Relaxed structures from a DFT study of the recoil ejection of Al from the surface of bare Al(110)

They can include metastable forms, forms that only their symmetry keeps from distorting, and reference structures, such as a clean host or a free molecule. Many lattices were held, and may come from another functional. Learned potentials proposed many of the starting structures, and made any amorphous part.

A slab (64 Al atoms), relaxed in r2SCAN with the first 24 atoms held:
64
Lattice="11.281 0 0 0 7.9769 0 0 0 23.9" pbc="T T F"
Al 1.41 1.994 2
Al 4.23 1.994 2
Al 7.051 1.994 2
Al 9.871 1.994 2
Al 1.41 5.983 2
Al 4.23 5.983 2
Al 7.051 5.983 2
Al 9.871 5.983 2
Al 0 0 3.41
Al 2.82 0 3.41
Al 5.641 0 3.41
Al 8.461 0 3.41
Al 0 3.988 3.41
Al 2.82 3.988 3.41
Al 5.641 3.988 3.41
Al 8.461 3.988 3.41
Al 1.41 1.994 4.82
Al 4.23 1.994 4.82
Al 7.051 1.994 4.82
Al 9.871 1.994 4.82
Al 1.41 5.983 4.82
Al 4.23 5.983 4.82
Al 7.051 5.983 4.82
Al 9.871 5.983 4.82
Al 0 0 6.252
Al 2.82 0 6.251
Al 5.64 0 6.252
Al 8.461 0 6.252
Al 0 3.988 6.252
Al 2.82 3.989 6.251
Al 5.64 3.988 6.252
Al 8.461 3.988 6.252
Al 1.41 1.994 7.736
Al 4.23 1.994 7.736
Al 7.051 1.994 7.736
Al 9.871 1.994 7.736
Al 1.41 5.983 7.736
Al 4.23 5.983 7.736
Al 7.051 5.983 7.736
Al 9.871 5.983 7.736
Al 0 0 9.138
Al 2.82 0 9.138
Al 5.641 0 9.138
Al 8.461 0 9.138
Al 0 3.988 9.138
Al 2.82 3.988 9.138
Al 5.641 3.988 9.138
Al 8.461 3.988 9.138
Al 1.41 1.994 10.615
Al 4.23 1.994 10.615
Al 7.05 1.994 10.615
Al 9.871 1.994 10.615
Al 1.41 5.983 10.615
Al 4.23 5.983 10.615
Al 7.05 5.983 10.615
Al 9.871 5.983 10.615
Al 0 0 11.896
Al 2.82 0 11.896
Al 5.64 0 11.896
Al 8.461 0 11.896
Al 0 3.988 11.896
Al 2.82 3.988 11.896
Al 5.64 3.988 11.896
Al 8.461 3.988 11.896
